Relaxed surfaces of NbV7F16 (Immm)

Miller indices refer to the conventional cell with roughly a = 6.8 Å, b = 6.8 Å, c = 13.0 Å. A slab's termination, or an adsorbate's site, needn't be the most stable one. Unless it was free, the lattice is the bulk crystal's, which may come from another functional.

A (010) slab (64 F, 4 Nb and 28 V atoms), relaxed in r2SCAN:
96
Lattice="6.8391 0 0 0 13.013 0 0 0 27.7705" pbc="T T F"
F 3.42 1.58 7.464
F 3.42 4.772 7.453
F 3.42 8.241 7.453
F 3.42 11.433 7.464
F 1.289 0 8.709
V 3.42 0 8.716
F 5.55 0 8.709
F 1.293 3.23 8.692
V 3.42 3.181 8.696
F 5.546 3.23 8.692
F 1.216 6.506 8.663
Nb 3.42 6.506 8.714
F 5.623 6.506 8.663
F 1.293 9.783 8.692
V 3.42 9.832 8.696
F 5.546 9.783 8.692
V 0 1.621 8.801
V 0 4.847 8.808
V 0 8.166 8.808
V 0 11.392 8.801
F 3.42 1.608 10.106
F 3.42 4.733 10.11
F 3.42 8.28 10.11
F 3.42 11.405 10.106
F 0 1.767 10.811
F 0 4.911 10.835
F 0 8.102 10.835
F 0 11.246 10.811
Nb 0 0 12.176
F 2.171 0 12.176
F 4.668 0 12.176
V 3.42 1.659 12.155
V 0 3.315 12.198
F 2.073 3.271 12.18
F 4.766 3.271 12.18
V 3.42 4.869 12.151
V 0 6.506 12.202
F 2.083 6.506 12.191
F 4.756 6.506 12.191
V 3.42 8.144 12.151
V 0 9.698 12.198
F 2.073 9.742 12.18
F 4.766 9.742 12.18
V 3.42 11.354 12.155
F 0 1.733 13.543
F 0 4.902 13.535
F 0 8.111 13.535
F 0 11.28 13.543
F 3.42 1.605 14.236
F 3.42 4.773 14.227
F 3.42 8.239 14.227
F 3.42 11.408 14.236
F 1.337 0 15.58
V 3.42 0 15.569
F 5.502 0 15.58
V 0 1.637 15.62
F 1.347 3.236 15.591
V 3.42 3.192 15.572
F 5.492 3.236 15.591
V 0 4.848 15.616
F 1.249 6.506 15.594
Nb 3.42 6.506 15.595
F 5.591 6.506 15.594
V 0 8.165 15.616
F 1.347 9.777 15.591
V 3.42 9.821 15.572
F 5.492 9.777 15.591
V 0 11.376 15.62
F 3.42 1.595 16.935
F 3.42 11.418 16.935
F 3.42 4.74 16.96
F 3.42 8.273 16.96
F 0 1.774 17.66
F 0 4.898 17.664
F 0 8.115 17.664
F 0 11.239 17.66
V 3.42 1.66 18.962
V 3.42 4.886 18.97
V 3.42 8.127 18.97
V 3.42 11.353 18.962
Nb 0 0 19.057
F 2.204 0 19.108
F 4.635 0 19.108
V 0 3.325 19.074
F 2.126 3.277 19.078
F 4.713 3.277 19.078
V 0 6.506 19.054
F 2.13 6.506 19.061
F 4.709 6.506 19.061
V 0 9.688 19.074
F 2.126 9.736 19.078
F 4.713 9.736 19.078
F 0 1.735 20.318
F 0 4.926 20.306
F 0 8.087 20.306
F 0 11.278 20.318

A (010) slab with H added as an adsorbate (64 F, 1 H, 4 Nb and 28 V atoms, net moment 1 μB), relaxed in r2SCAN with the first 48 atoms held:
97
Lattice="6.8391 0 0 0 13.013 0 0 0 27.7705" pbc="T T F"
F 3.42 1.58 6.214
F 3.42 4.772 6.203
F 3.42 8.241 6.203
F 3.42 11.433 6.214
F 1.293 3.23 7.442
V 3.42 3.181 7.446
F 5.546 3.23 7.442
F 1.216 6.506 7.412
F 5.623 6.506 7.412
F 1.293 9.783 7.442
V 3.42 9.832 7.446
F 5.546 9.783 7.442
F 1.289 0 7.459
V 3.42 0 7.466
F 5.55 0 7.459
Nb 3.42 6.506 7.464
V 0 1.621 7.551
V 0 4.847 7.558
V 0 8.166 7.558
V 0 11.392 7.551
F 3.42 1.608 8.856
F 3.42 4.733 8.86
F 3.42 8.28 8.86
F 3.42 11.405 8.856
F 0 1.767 9.561
F 0 4.911 9.585
F 0 8.102 9.585
F 0 11.246 9.561
Nb 0 0 10.926
F 2.171 0 10.926
F 4.668 0 10.926
V 3.42 1.659 10.905
V 0 3.315 10.948
F 2.073 3.271 10.93
F 4.766 3.271 10.93
V 3.42 4.869 10.901
F 2.083 6.506 10.941
F 4.756 6.506 10.941
V 3.42 8.144 10.901
V 0 9.698 10.948
F 2.073 9.742 10.93
F 4.766 9.742 10.93
V 3.42 11.354 10.905
V 0 6.506 10.952
F 0 1.733 12.293
F 0 4.902 12.285
F 0 8.111 12.285
F 0 11.28 12.293
F 3.464 1.612 12.978
F 3.476 4.813 12.963
F 3.484 8.221 12.97
F 3.472 11.392 12.981
F 1.323 6.496 14.241
F 1.389 3.233 14.287
V 3.463 3.226 14.286
F 1.409 9.785 14.292
V 3.483 9.801 14.318
F 1.378 13.008 14.279
V 3.459 13.002 14.306
F 5.565 13.008 14.258
V 0.061 1.62 14.382
F 5.552 3.225 14.418
V 0.068 4.847 14.37
Nb 3.493 6.515 14.362
V 0.09 8.167 14.366
F 5.568 9.775 14.396
V 0.062 11.381 14.357
F 5.67 6.516 14.476
F 3.283 1.66 15.592
F 3.366 11.369 15.647
F 3.478 4.743 15.718
F 3.522 8.269 15.728
F 0.267 4.866 16.416
F 0.308 8.163 16.408
F 0.187 11.386 16.435
F 0.233 1.582 16.498
F 4.903 0.165 16.81
V 3.65 1.658 17.568
F 4.972 3.272 17.692
V 3.683 4.909 17.716
F 4.996 6.528 17.735
V 3.749 8.216 17.727
F 5.106 9.785 17.657
V 3.903 11.545 17.655
F 2.39 0.041 17.766
V 0.256 3.281 17.818
V 0.296 6.525 17.779
V 0.397 9.753 17.794
F 2.388 3.268 17.95
F 2.435 6.561 17.862
F 2.543 9.874 17.926
Nb 6.693 12.941 17.959
F 0.22 4.91 18.998
F 0.331 8.141 18.995
H 5.128 12.438 18.956
F 0.154 1.658 19.082
F 0.542 11.378 19.055

A (010) slab with H added as an adsorbate (64 F, 1 H, 4 Nb and 28 V atoms, net moment 0.9 μB), relaxed in r2SCAN with the first 48 atoms held:
97
Lattice="6.8391 0 0 0 13.013 0 0 0 27.7705" pbc="T T F"
F 3.42 1.58 6.214
F 3.42 4.772 6.203
F 3.42 8.241 6.203
F 3.42 11.433 6.214
F 1.293 3.23 7.442
V 3.42 3.181 7.446
F 5.546 3.23 7.442
F 1.216 6.506 7.412
F 5.623 6.506 7.412
F 1.293 9.783 7.442
V 3.42 9.832 7.446
F 5.546 9.783 7.442
F 1.289 0 7.459
V 3.42 0 7.466
F 5.55 0 7.459
Nb 3.42 6.506 7.464
V 0 1.621 7.551
V 0 4.847 7.558
V 0 8.166 7.558
V 0 11.392 7.551
F 3.42 1.608 8.856
F 3.42 4.733 8.86
F 3.42 8.28 8.86
F 3.42 11.405 8.856
F 0 1.767 9.561
F 0 4.911 9.585
F 0 8.102 9.585
F 0 11.246 9.561
Nb 0 0 10.926
F 2.171 0 10.926
F 4.668 0 10.926
V 3.42 1.659 10.905
V 0 3.315 10.948
F 2.073 3.271 10.93
F 4.766 3.271 10.93
V 3.42 4.869 10.901
F 2.083 6.506 10.941
F 4.756 6.506 10.941
V 3.42 8.144 10.901
V 0 9.698 10.948
F 2.073 9.742 10.93
F 4.766 9.742 10.93
V 3.42 11.354 10.905
V 0 6.506 10.952
F 0 1.733 12.293
F 0 4.902 12.285
F 0 8.111 12.285
F 0 11.28 12.293
F 3.419 1.605 12.979
F 3.419 4.782 12.973
F 3.419 8.24 12.967
F 3.419 11.4 12.984
V 3.419 0.007 14.327
F 1.339 3.234 14.333
V 3.419 3.193 14.336
F 5.499 3.234 14.334
F 1.246 6.509 14.341
Nb 3.418 6.509 14.347
F 5.591 6.509 14.342
V 3.419 9.811 14.32
F 1.327 13.008 14.343
F 5.512 13.009 14.343
V 0 1.64 14.36
V 6.838 4.847 14.366
V 6.838 8.163 14.369
F 1.34 9.785 14.356
F 5.497 9.785 14.357
V -0.001 11.383 14.365
F 3.419 1.596 15.643
F 3.419 4.763 15.709
F 3.419 8.275 15.72
F 3.418 11.388 15.674
F 0.004 1.699 16.413
F 0 4.882 16.409
F 0.002 8.12 16.417
F 0.001 11.351 16.454
F 2.089 12.895 17.624
F 4.751 12.894 17.624
F 2.092 3.255 17.733
F 4.751 3.255 17.732
V 3.422 4.81 17.736
V 3.42 8.08 17.731
V 3.421 11.312 17.699
Nb 0 0.017 17.82
V 3.422 1.608 17.843
V 0.002 3.312 17.801
V 0.001 6.487 17.801
F 2.132 6.471 17.81
F 4.71 6.472 17.809
V 0 9.679 17.824
F 2.119 9.713 17.837
F 4.721 9.712 17.837
F 0.006 1.609 19.009
F 0 4.899 19.03
F 0.001 8.089 19.035
F 6.834 11.322 19.031
H 3.426 1.396 19.55

A (010) slab with H added as an adsorbate (64 F, 1 H, 4 Nb and 28 V atoms, net moment 0.6 μB), relaxed in r2SCAN with the first 48 atoms held:
97
Lattice="6.8391 0 0 0 13.013 0 0 0 27.7705" pbc="T T F"
F 3.42 1.58 6.214
F 3.42 4.772 6.203
F 3.42 8.241 6.203
F 3.42 11.433 6.214
F 1.293 3.23 7.442
V 3.42 3.181 7.446
F 5.546 3.23 7.442
F 1.216 6.506 7.412
F 5.623 6.506 7.412
F 1.293 9.783 7.442
V 3.42 9.832 7.446
F 5.546 9.783 7.442
F 1.289 0 7.459
V 3.42 0 7.466
F 5.55 0 7.459
Nb 3.42 6.506 7.464
V 0 1.621 7.551
V 0 4.847 7.558
V 0 8.166 7.558
V 0 11.392 7.551
F 3.42 1.608 8.856
F 3.42 4.733 8.86
F 3.42 8.28 8.86
F 3.42 11.405 8.856
F 0 1.767 9.561
F 0 4.911 9.585
F 0 8.102 9.585
F 0 11.246 9.561
Nb 0 0 10.926
F 2.171 0 10.926
F 4.668 0 10.926
V 3.42 1.659 10.905
V 0 3.315 10.948
F 2.073 3.271 10.93
F 4.766 3.271 10.93
V 3.42 4.869 10.901
F 2.083 6.506 10.941
F 4.756 6.506 10.941
V 3.42 8.144 10.901
V 0 9.698 10.948
F 2.073 9.742 10.93
F 4.766 9.742 10.93
V 3.42 11.354 10.905
V 0 6.506 10.952
F 0 1.733 12.293
F 0 4.902 12.285
F 0 8.111 12.285
F 0 11.28 12.293
F 3.421 1.598 12.987
F 3.424 4.792 12.977
F 3.422 8.22 12.977
F 3.423 11.415 12.987
V 3.421 0 14.336
F 1.342 3.225 14.326
V 3.42 3.202 14.333
F 5.498 3.224 14.338
V 0.001 4.845 14.349
F 1.252 6.506 14.313
F 5.589 6.507 14.32
V 0.002 8.168 14.349
F 1.343 9.788 14.326
V 3.42 9.81 14.332
F 5.498 9.787 14.337
F 1.334 0 14.35
F 5.508 0 14.36
V 0.002 1.636 14.373
Nb 3.42 6.507 14.394
V 0.001 11.376 14.373
F 3.417 1.595 15.704
F 3.411 4.704 15.725
F 3.41 8.308 15.724
F 3.418 11.417 15.704
F 0.004 1.72 16.442
F 0.01 4.853 16.373
F 0.015 8.16 16.373
F 0.006 11.291 16.442
F 4.826 6.507 17.248
F 2.019 6.506 17.285
V 3.426 1.731 17.732
V 0.001 6.507 17.665
V 3.425 11.281 17.732
Nb 0.006 0 17.817
F 2.178 0 17.83
F 4.673 0.001 17.818
V 0.008 3.346 17.827
V 3.428 5.072 17.828
V 3.428 7.94 17.83
V 0.005 9.666 17.828
F 2.134 3.322 17.892
F 4.72 3.32 17.882
F 2.131 9.692 17.897
F 4.718 9.691 17.878
F 0.019 1.686 19.033
F 0 5.004 18.951
F 6.838 8.009 18.952
F 6.826 11.328 19.032
H 3.454 6.51 19.178

A (010) slab (64 F, 4 Nb and 28 V atoms), relaxed in r2SCAN with the first 48 atoms held:
96
Lattice="6.8391 0 0 0 13.013 0 0 0 27.7705" pbc="T T F"
F 3.42 1.58 6.214
F 3.42 4.772 6.203
F 3.42 8.241 6.203
F 3.42 11.433 6.214
F 1.293 3.23 7.442
V 3.42 3.181 7.446
F 5.546 3.23 7.442
F 1.216 6.506 7.412
F 5.623 6.506 7.412
F 1.293 9.783 7.442
V 3.42 9.832 7.446
F 5.546 9.783 7.442
F 1.289 0 7.459
V 3.42 0 7.466
F 5.55 0 7.459
Nb 3.42 6.506 7.464
V 0 1.621 7.551
V 0 4.847 7.558
V 0 8.166 7.558
V 0 11.392 7.551
F 3.42 1.608 8.856
F 3.42 4.733 8.86
F 3.42 8.28 8.86
F 3.42 11.405 8.856
F 0 1.767 9.561
F 0 4.911 9.585
F 0 8.102 9.585
F 0 11.246 9.561
Nb 0 0 10.926
F 2.171 0 10.926
F 4.668 0 10.926
V 3.42 1.659 10.905
V 0 3.315 10.948
F 2.073 3.271 10.93
F 4.766 3.271 10.93
V 3.42 4.869 10.901
F 2.083 6.506 10.941
F 4.756 6.506 10.941
V 3.42 8.144 10.901
V 0 9.698 10.948
F 2.073 9.742 10.93
F 4.766 9.742 10.93
V 3.42 11.354 10.905
V 0 6.506 10.952
F 0 1.733 12.293
F 0 4.902 12.285
F 0 8.111 12.285
F 0 11.28 12.293
F 3.412 1.604 12.986
F 3.414 4.774 12.977
F 3.415 8.239 12.977
F 3.412 11.409 12.986
F 1.333 0.001 14.345
V 3.417 0 14.32
F 5.5 0 14.305
F 1.337 3.24 14.345
V 3.41 3.192 14.322
F 5.483 3.231 14.335
Nb 3.404 6.507 14.344
F 5.574 6.507 14.321
F 1.338 9.774 14.344
V 3.411 9.821 14.322
F 5.484 9.782 14.336
V 6.835 1.637 14.368
V 6.823 4.848 14.365
F 1.232 6.506 14.363
V 6.823 8.166 14.365
V 6.836 11.377 14.369
F 3.429 1.598 15.685
F 3.398 4.74 15.708
F 3.4 8.274 15.708
F 3.43 11.415 15.685
F 0.016 1.763 16.411
F 6.781 4.896 16.413
F 6.782 8.118 16.413
F 0.022 11.252 16.411
F 2.073 0 17.632
V 3.326 1.651 17.712
V 3.336 4.885 17.717
V 3.338 8.131 17.717
V 3.329 11.364 17.712
Nb 6.704 0.001 17.804
F 2.035 3.277 17.794
V 6.748 3.32 17.819
F 2.048 6.508 17.797
F 4.625 6.507 17.823
V 6.757 6.507 17.801
F 2.038 9.738 17.794
V 6.751 9.695 17.819
F 4.619 3.269 17.853
F 4.622 9.746 17.853
F 4.495 0.002 18.122
F 6.748 4.922 19.048
F 6.748 8.093 19.048
F 6.685 1.729 19.065
F 6.692 11.286 19.065

A (010) slab (64 F, 4 Nb and 28 V atoms), relaxed in HSE06+D4 with the first 48 atoms held:
96
Lattice="6.8391 0 0 0 13.013 0 0 0 27.7705" pbc="T T F"
F 3.42 1.58 6.214
F 3.42 4.772 6.203
F 3.42 8.241 6.203
F 3.42 11.433 6.214
F 1.293 3.23 7.442
V 3.42 3.181 7.446
F 5.546 3.23 7.442
F 1.216 6.506 7.412
F 5.623 6.506 7.412
F 1.293 9.783 7.442
V 3.42 9.832 7.446
F 5.546 9.783 7.442
F 1.289 0 7.459
V 3.42 0 7.466
F 5.55 0 7.459
Nb 3.42 6.506 7.464
V 0 1.621 7.551
V 0 4.847 7.558
V 0 8.166 7.558
V 0 11.392 7.551
F 3.42 1.608 8.856
F 3.42 4.733 8.86
F 3.42 8.28 8.86
F 3.42 11.405 8.856
F 0 1.767 9.561
F 0 4.911 9.585
F 0 8.102 9.585
F 0 11.246 9.561
Nb 0 0 10.926
F 2.171 0 10.926
F 4.668 0 10.926
V 3.42 1.659 10.905
V 0 3.315 10.948
F 2.073 3.271 10.93
F 4.766 3.271 10.93
V 3.42 4.869 10.901
F 2.083 6.506 10.941
F 4.756 6.506 10.941
V 3.42 8.144 10.901
V 0 9.698 10.948
F 2.073 9.742 10.93
F 4.766 9.742 10.93
V 3.42 11.354 10.905
V 0 6.506 10.952
F 0 1.733 12.293
F 0 4.902 12.285
F 0 8.111 12.285
F 0 11.28 12.293
F 3.42 1.607 12.987
F 3.42 4.78 12.976
F 3.42 8.233 12.976
F 3.42 11.406 12.987
F 1.335 0 14.334
V 3.42 0 14.314
F 5.504 0 14.334
F 1.345 3.238 14.341
V 3.42 3.197 14.318
F 5.494 3.238 14.341
F 1.255 6.506 14.346
Nb 3.42 6.506 14.336
F 5.584 6.506 14.346
F 1.345 9.774 14.341
V 3.42 9.816 14.318
F 5.494 9.774 14.341
V 0 1.638 14.371
V 0 4.851 14.368
V 0 8.162 14.368
V 0 11.375 14.371
F 3.42 1.598 15.677
F 3.42 4.751 15.7
F 3.42 8.262 15.7
F 3.42 11.415 15.677
F 0 1.761 16.413
F 0 4.894 16.419
F 0 8.119 16.419
F 0 11.251 16.413
V 3.42 1.656 17.705
V 3.42 4.884 17.711
V 3.42 8.129 17.711
V 3.42 11.357 17.705
Nb 0 0 17.816
V 0 3.317 17.831
F 2.134 3.273 17.832
F 4.705 3.273 17.832
V 0 6.506 17.81
F 2.138 6.506 17.803
F 4.701 6.506 17.803
V 0 9.696 17.831
F 2.134 9.74 17.832
F 4.705 9.74 17.832
F 2.203 0 17.853
F 4.636 0 17.853
F 0 1.729 19.077
F 0 4.921 19.054
F 0 8.092 19.054
F 0 11.284 19.077

A (010) slab with H added as an adsorbate (64 F, 1 H, 4 Nb and 28 V atoms, net moment 1 μB), relaxed in HSE06+D4 with the first 48 atoms held:
97
Lattice="6.8391 0 0 0 13.013 0 0 0 27.7705" pbc="T T F"
F 3.42 1.58 6.214
F 3.42 4.772 6.203
F 3.42 8.241 6.203
F 3.42 11.433 6.214
F 1.293 3.23 7.442
V 3.42 3.181 7.446
F 5.546 3.23 7.442
F 1.216 6.506 7.412
F 5.623 6.506 7.412
F 1.293 9.783 7.442
V 3.42 9.832 7.446
F 5.546 9.783 7.442
F 1.289 0 7.459
V 3.42 0 7.466
F 5.55 0 7.459
Nb 3.42 6.506 7.464
V 0 1.621 7.551
V 0 4.847 7.558
V 0 8.166 7.558
V 0 11.392 7.551
F 3.42 1.608 8.856
F 3.42 4.733 8.86
F 3.42 8.28 8.86
F 3.42 11.405 8.856
F 0 1.767 9.561
F 0 4.911 9.585
F 0 8.102 9.585
F 0 11.246 9.561
Nb 0 0 10.926
F 2.171 0 10.926
F 4.668 0 10.926
V 3.42 1.659 10.905
V 0 3.315 10.948
F 2.073 3.271 10.93
F 4.766 3.271 10.93
V 3.42 4.869 10.901
F 2.083 6.506 10.941
F 4.756 6.506 10.941
V 3.42 8.144 10.901
V 0 9.698 10.948
F 2.073 9.742 10.93
F 4.766 9.742 10.93
V 3.42 11.354 10.905
V 0 6.506 10.952
F 0 1.733 12.293
F 0 4.902 12.285
F 0 8.111 12.285
F 0 11.28 12.293
F 3.458 1.612 12.978
F 3.473 4.809 12.963
F 3.476 8.225 12.972
F 3.465 11.394 12.982
F 1.368 3.233 14.297
V 3.444 3.225 14.283
F 1.307 6.494 14.273
Nb 3.472 6.514 14.346
F 1.389 9.777 14.301
V 3.465 9.806 14.319
F 1.36 13.004 14.282
V 3.441 13.004 14.302
F 5.547 13.005 14.305
V 0.045 1.615 14.39
F 5.535 3.22 14.418
V 0.047 4.847 14.371
F 5.641 6.511 14.437
V 0.066 8.16 14.367
F 5.55 9.772 14.39
V 0.047 11.374 14.361
F 3.263 1.656 15.586
F 3.361 11.385 15.646
F 3.435 4.755 15.703
F 3.483 8.257 15.709
F 0.21 4.862 16.421
F 0.25 8.143 16.412
F 0.167 11.358 16.439
F 0.215 1.556 16.513
F 4.855 0.232 16.947
V 3.532 1.69 17.576
F 4.865 3.277 17.685
V 3.595 4.916 17.707
F 4.921 6.515 17.727
V 3.697 8.208 17.712
F 5.054 9.769 17.657
V 3.857 11.531 17.671
F 2.325 0.044 17.821
V 0.149 3.276 17.823
V 0.221 6.515 17.793
V 0.348 9.729 17.801
F 2.368 6.567 17.865
F 2.499 9.855 17.907
F 2.282 3.292 17.956
Nb 6.702 12.901 17.973
F 0.108 4.899 19.007
F 0.255 8.126 19.01
H 5.165 12.281 18.971
F 6.8 1.657 19.072
F 0.56 11.349 19.055
